Relaxed structures from a DFT study of Yb in place of Ga at the 180° domain wall on (10-10) in wurtzite GaN

They can include metastable forms and reference structures, such as a clean host or a free molecule. Learned potentials proposed many of the starting structures, and made any amorphous part.

The defect with the wall at one place (Ga107N108Yb), relaxed in r2SCAN+rVV10:
216
Lattice="10.3488 0 0 0 9.5308 0 0.0003 1.5883 24.8542" pbc="T T T"
N 2.861 2.294 0.971
Ga 4.839 2.294 0.98
N 8.033 2.294 0.968
Ga 10.013 2.294 0.975
N 2.861 5.473 0.971
Ga 4.839 5.473 0.98
N 8.033 5.473 0.968
Ga 10.013 5.473 0.975
N 2.861 8.649 0.972
Ga 4.839 8.649 0.981
N 8.034 8.649 0.97
Ga 10.013 8.648 0.978
Ga 2.232 0.706 1.848
Ga 7.406 0.706 1.846
Ga 2.232 3.884 1.844
Ga 7.405 3.883 1.843
Ga 2.232 7.06 1.848
Ga 7.406 7.06 1.847
N 0.292 0.707 1.859
N 5.466 0.706 1.865
N 0.292 3.883 1.851
N 5.466 3.883 1.862
N 0.292 7.06 1.859
N 5.466 7.06 1.865
N 2.867 0.707 3.69
Ga 4.812 0.706 3.699
N 8.041 0.707 3.689
Ga 9.987 0.707 3.692
N 2.868 3.883 3.685
Ga 4.812 3.883 3.696
N 8.04 3.883 3.685
Ga 9.985 3.883 3.68
N 2.867 7.06 3.691
Ga 4.812 7.06 3.7
N 8.041 7.06 3.689
Ga 9.987 7.059 3.692
N 0.281 2.301 4.588
Ga 2.23 2.297 4.598
N 5.454 2.296 4.606
Ga 7.402 2.296 4.598
N 0.281 5.465 4.588
Ga 2.23 5.469 4.598
N 5.454 5.471 4.606
Ga 7.402 5.47 4.598
N 0.281 8.649 4.594
Ga 2.23 8.649 4.602
N 5.454 8.649 4.608
Ga 7.404 8.649 4.601
N 2.867 2.3 6.433
Ga 4.814 2.297 6.439
N 8.037 2.299 6.434
Ga 9.986 2.309 6.416
N 2.867 5.467 6.433
Ga 4.814 5.469 6.439
N 8.037 5.467 6.434
Ga 9.985 5.458 6.416
N 2.864 8.649 6.44
Ga 4.813 8.649 6.442
N 8.042 8.649 6.436
Ga 9.991 8.649 6.426
N 0.278 0.726 7.306
Ga 2.225 0.713 7.344
Ga 7.401 0.708 7.345
N 0.278 7.04 7.306
Ga 2.225 7.054 7.344
Ga 7.401 7.058 7.345
N 5.454 0.708 7.353
N 0.277 3.883 7.353
Ga 2.227 3.883 7.354
N 5.45 3.883 7.361
Ga 7.399 3.883 7.354
N 5.454 7.058 7.353
Ga 9.991 0.723 9.13
Ga 9.991 7.043 9.13
N 2.873 0.726 9.176
Ga 4.813 0.719 9.187
N 8.034 0.705 9.185
N 2.859 3.883 9.192
Ga 4.811 3.883 9.197
N 8.041 3.883 9.189
Ga 9.99 3.883 9.19
N 2.873 7.04 9.176
Ga 4.813 7.048 9.187
N 8.034 7.062 9.185
N 0.341 8.648 9.897
N 0.267 2.288 10.112
Ga 2.217 2.295 10.105
N 5.454 2.297 10.115
Ga 7.398 2.295 10.099
N 0.267 5.478 10.112
Ga 2.218 5.471 10.105
N 5.454 5.47 10.115
Ga 7.398 5.471 10.099
Ga 2.255 8.649 10.05
N 5.407 8.649 10.104
Ga 7.35 8.649 10.082
N 2.881 2.31 11.936
N 8.037 2.291 11.94
N 2.881 5.456 11.936
N 8.038 5.475 11.94
N 2.814 8.648 11.943
N 7.879 8.648 11.938
Yb 10.034 8.648 11.948
Ga 4.811 2.307 11.957
Ga 9.983 2.326 11.97
Ga 9.983 5.439 11.97
Ga 4.811 5.459 11.957
Ga 4.787 8.648 11.962
Ga 2.239 3.883 12.836
N 5.448 3.883 12.849
Ga 7.421 3.883 12.833
Ga 7.36 7.046 12.833
Ga 7.36 10.251 12.833
N 0.33 0.867 12.95
N 0.262 3.883 12.854
Ga 2.284 7.022 12.872
N 5.385 7.052 12.861
N 5.384 10.245 12.861
Ga 2.283 10.274 12.871
N 0.331 6.898 12.95
Ga 0.338 3.883 14.798
N 2.319 3.883 14.781
Ga 5.525 3.883 14.793
N 7.504 3.883 14.775
N 2.36 7.063 14.815
Ga 5.501 7.057 14.804
N 7.485 7.057 14.774
N 2.36 10.235 14.815
Ga 5.501 10.24 14.804
N 7.485 10.241 14.774
Ga 0.381 7.025 14.851
Ga 0.381 10.272 14.851
Ga 8.126 8.649 15.648
Ga 2.958 2.307 15.679
N 4.896 2.304 15.689
Ga 8.124 2.293 15.662
N 10.063 2.312 15.717
Ga 2.958 5.46 15.679
N 4.896 5.462 15.689
Ga 8.124 5.473 15.662
N 10.063 5.454 15.718
Ga 2.97 8.649 15.691
N 4.904 8.649 15.694
N 10.075 8.649 15.676
Ga 0.37 2.304 17.541
N 2.316 2.299 17.519
Ga 5.547 2.297 17.524
N 7.49 2.295 17.507
Ga 0.369 5.462 17.541
N 2.316 5.468 17.52
Ga 5.547 5.47 17.524
N 7.49 5.471 17.508
Ga 0.368 8.649 17.523
N 2.314 8.649 17.523
Ga 5.554 8.649 17.525
N 7.499 8.649 17.5
Ga 2.955 3.883 18.434
N 4.903 3.883 18.433
Ga 8.126 3.883 18.423
Ga 2.953 7.059 18.428
N 4.903 7.06 18.428
Ga 8.129 7.06 18.419
N 10.077 7.06 18.432
Ga 2.953 10.239 18.428
N 4.903 10.237 18.428
Ga 8.129 10.237 18.418
N 10.077 10.237 18.431
N 10.073 3.883 18.451
Ga 0.364 3.883 20.278
N 2.314 3.883 20.268
Ga 5.539 3.883 20.267
N 7.487 3.883 20.259
Ga 0.364 7.061 20.267
N 2.314 7.059 20.263
Ga 5.539 7.06 20.264
N 7.488 7.061 20.255
Ga 0.365 10.236 20.266
N 2.314 10.238 20.263
Ga 5.539 10.237 20.264
N 7.488 10.237 20.255
Ga 2.957 2.294 21.17
N 4.901 2.294 21.176
Ga 8.13 2.294 21.164
N 10.075 2.292 21.179
Ga 2.956 5.473 21.17
N 4.901 5.473 21.176
Ga 8.13 5.473 21.164
N 10.075 5.474 21.179
Ga 2.956 8.649 21.167
N 4.901 8.649 21.174
Ga 8.13 8.649 21.163
N 10.075 8.649 21.176
Ga 0.362 2.293 23.019
N 2.302 2.294 23.004
Ga 5.537 2.294 23.018
N 7.476 2.294 22.999
Ga 0.362 5.473 23.019
N 2.302 5.472 23.004
Ga 5.537 5.472 23.018
N 7.476 5.472 22.999
Ga 0.362 8.649 23.017
N 2.303 8.649 23.002
Ga 5.537 8.649 23.017
N 7.476 8.649 22.998
Ga 2.93 3.883 23.885
N 4.909 3.883 23.894
Ga 8.103 3.883 23.881
N 10.082 3.883 23.89
Ga 2.93 7.061 23.885
N 4.909 7.061 23.894
Ga 8.103 7.061 23.882
N 10.082 7.062 23.891
Ga 2.93 10.236 23.886
N 4.909 10.237 23.895
Ga 8.104 10.237 23.883
N 10.082 10.236 23.894

The defect with the wall at one place (Ga107N108Yb), relaxed in r2SCAN+rVV10:
216
Lattice="10.3488 0 0 0 9.5308 0 0.0003 1.5883 24.8542" pbc="T T T"
N 2.861 2.294 0.969
Ga 4.84 2.294 0.979
N 8.034 2.294 0.969
Ga 10.014 2.294 0.975
N 2.862 5.473 0.97
Ga 4.84 5.473 0.979
N 8.034 5.473 0.969
Ga 10.013 5.473 0.976
N 2.862 8.649 0.971
Ga 4.84 8.649 0.981
N 8.035 8.649 0.971
Ga 10.014 8.648 0.979
Ga 2.233 0.706 1.847
Ga 7.407 0.707 1.847
Ga 2.233 3.883 1.843
Ga 7.406 3.883 1.844
Ga 2.233 7.06 1.848
Ga 7.407 7.06 1.848
N 0.293 0.707 1.859
N 5.467 0.707 1.864
N 0.294 3.883 1.851
N 5.467 3.883 1.861
N 0.293 7.06 1.86
N 5.467 7.06 1.865
N 2.869 0.707 3.69
Ga 4.814 0.706 3.699
N 8.043 0.707 3.69
Ga 9.989 0.707 3.693
N 2.87 3.883 3.684
Ga 4.814 3.883 3.696
N 8.042 3.883 3.686
Ga 9.987 3.883 3.681
N 2.869 7.06 3.69
Ga 4.814 7.06 3.699
N 8.043 7.06 3.691
Ga 9.989 7.059 3.693
N 0.283 2.301 4.589
Ga 2.232 2.297 4.598
N 5.456 2.296 4.605
Ga 7.405 2.296 4.6
N 0.283 5.465 4.589
Ga 2.232 5.469 4.598
N 5.456 5.471 4.605
Ga 7.405 5.47 4.6
N 0.283 8.649 4.595
Ga 2.232 8.649 4.602
N 5.457 8.649 4.608
Ga 7.407 8.649 4.603
N 2.87 2.299 6.433
Ga 4.817 2.297 6.439
N 8.04 2.299 6.436
Ga 9.988 2.309 6.417
N 2.87 5.467 6.433
Ga 4.817 5.469 6.439
N 8.04 5.468 6.436
Ga 9.988 5.458 6.417
N 2.867 8.649 6.44
Ga 4.816 8.649 6.442
N 8.045 8.649 6.438
Ga 9.994 8.649 6.426
N 0.281 0.726 7.308
Ga 2.228 0.713 7.345
Ga 7.404 0.708 7.349
N 0.281 7.04 7.308
Ga 2.228 7.054 7.344
Ga 7.404 7.058 7.349
N 5.457 0.708 7.352
N 0.28 3.883 7.354
Ga 2.231 3.883 7.354
N 5.454 3.883 7.36
Ga 7.403 3.883 7.358
N 5.457 7.058 7.352
Ga 9.993 0.723 9.13
Ga 9.993 7.043 9.13
N 2.877 0.727 9.176
Ga 4.816 0.72 9.184
N 8.038 0.704 9.188
N 2.864 3.883 9.191
Ga 4.815 3.883 9.194
N 8.044 3.883 9.193
Ga 9.992 3.883 9.191
N 2.877 7.04 9.176
Ga 4.816 7.047 9.184
N 8.038 7.062 9.188
N 0.345 8.649 9.899
N 0.272 2.289 10.114
Ga 2.226 2.296 10.11
N 5.459 2.297 10.113
Ga 7.407 2.295 10.11
N 0.272 5.478 10.114
Ga 2.226 5.47 10.11
N 5.46 5.469 10.113
Ga 7.407 5.472 10.11
Ga 2.263 8.649 10.055
N 5.41 8.649 10.101
Ga 7.356 8.649 10.093
N 2.877 2.311 11.939
Ga 4.816 2.306 11.947
N 2.877 5.455 11.939
Ga 4.817 5.46 11.947
N 2.807 8.648 11.947
N 7.878 8.649 11.947
Yb 10.039 8.648 11.943
N 8.035 2.291 11.95
Ga 9.99 2.326 11.966
Ga 9.99 5.44 11.966
N 8.035 5.475 11.95
Ga 4.795 8.648 11.952
N 0.278 3.883 12.884
Ga 2.22 3.883 12.864
N 5.457 3.883 12.875
Ga 7.399 3.883 12.864
Ga 2.259 7.018 12.892
Ga 7.349 7.048 12.87
N 5.407 7.052 12.879
N 5.407 10.245 12.879
Ga 7.349 10.249 12.87
Ga 2.259 10.279 12.892
N 0.344 0.866 12.982
N 0.344 6.899 12.982
N 2.871 3.883 14.704
Ga 4.814 3.883 14.719
N 8.053 3.883 14.7
Ga 9.995 3.883 14.732
N 2.884 7.056 14.73
Ga 4.816 7.057 14.736
N 8.047 7.057 14.699
N 2.884 10.241 14.73
Ga 4.816 10.24 14.736
N 8.047 10.241 14.699
Ga 9.993 7.025 14.769
Ga 9.993 10.272 14.768
Ga 2.243 2.3 15.606
N 5.447 2.3 15.604
Ga 7.424 2.299 15.592
Ga 2.243 5.466 15.606
N 5.447 5.466 15.604
Ga 7.424 5.467 15.592
N 0.262 8.649 15.608
Ga 2.245 8.649 15.596
N 5.453 8.649 15.601
Ga 7.43 8.649 15.589
N 0.264 2.316 15.651
N 0.264 5.45 15.651
N 2.327 2.297 17.548
Ga 5.518 2.296 17.546
N 7.498 2.296 17.534
N 2.327 5.469 17.548
Ga 5.518 5.471 17.546
N 7.498 5.471 17.534
N 2.321 8.649 17.538
Ga 5.522 8.649 17.543
N 7.502 8.649 17.531
Ga 0.347 2.304 17.577
Ga 0.347 5.463 17.577
Ga 0.343 8.649 17.554
Ga 2.955 3.883 18.424
N 4.894 3.883 18.434
Ga 8.124 3.883 18.417
Ga 2.952 7.061 18.416
N 4.893 7.061 18.428
Ga 8.126 7.06 18.412
N 10.066 7.061 18.439
Ga 2.952 10.236 18.415
N 4.893 10.236 18.428
Ga 8.126 10.238 18.412
N 10.065 10.236 18.439
N 10.062 3.883 18.46
Ga 0.368 3.883 20.287
N 2.314 3.883 20.265
Ga 5.542 3.883 20.271
N 7.487 3.883 20.26
Ga 0.367 7.062 20.275
N 2.314 7.061 20.259
Ga 5.542 7.06 20.267
N 7.488 7.06 20.256
Ga 0.367 10.236 20.274
N 2.314 10.236 20.259
Ga 5.542 10.237 20.267
N 7.488 10.237 20.255
Ga 2.955 2.293 21.166
N 4.901 2.293 21.174
Ga 8.128 2.294 21.163
N 10.074 2.291 21.181
Ga 2.955 5.473 21.166
N 4.901 5.473 21.174
Ga 8.128 5.473 21.163
N 10.074 5.475 21.181
Ga 2.955 8.649 21.164
N 4.901 8.649 21.173
Ga 8.128 8.649 21.162
N 10.074 8.649 21.178
Ga 0.363 2.293 23.021
N 2.303 2.294 23.002
Ga 5.538 2.294 23.017
N 7.477 2.294 23
Ga 0.363 5.473 23.021
N 2.303 5.472 23.003
Ga 5.538 5.472 23.017
N 7.477 5.472 23
Ga 0.363 8.649 23.019
N 2.303 8.649 23.001
Ga 5.538 8.649 23.016
N 7.477 8.649 22.999
Ga 2.931 3.883 23.883
N 4.91 3.883 23.892
Ga 8.104 3.883 23.882
N 10.083 3.883 23.891
Ga 2.931 7.061 23.884
N 4.91 7.061 23.893
Ga 8.104 7.061 23.882
N 10.083 7.062 23.893
Ga 2.931 10.237 23.885
N 4.91 10.237 23.894
Ga 8.104 10.237 23.884
N 10.083 10.236 23.895
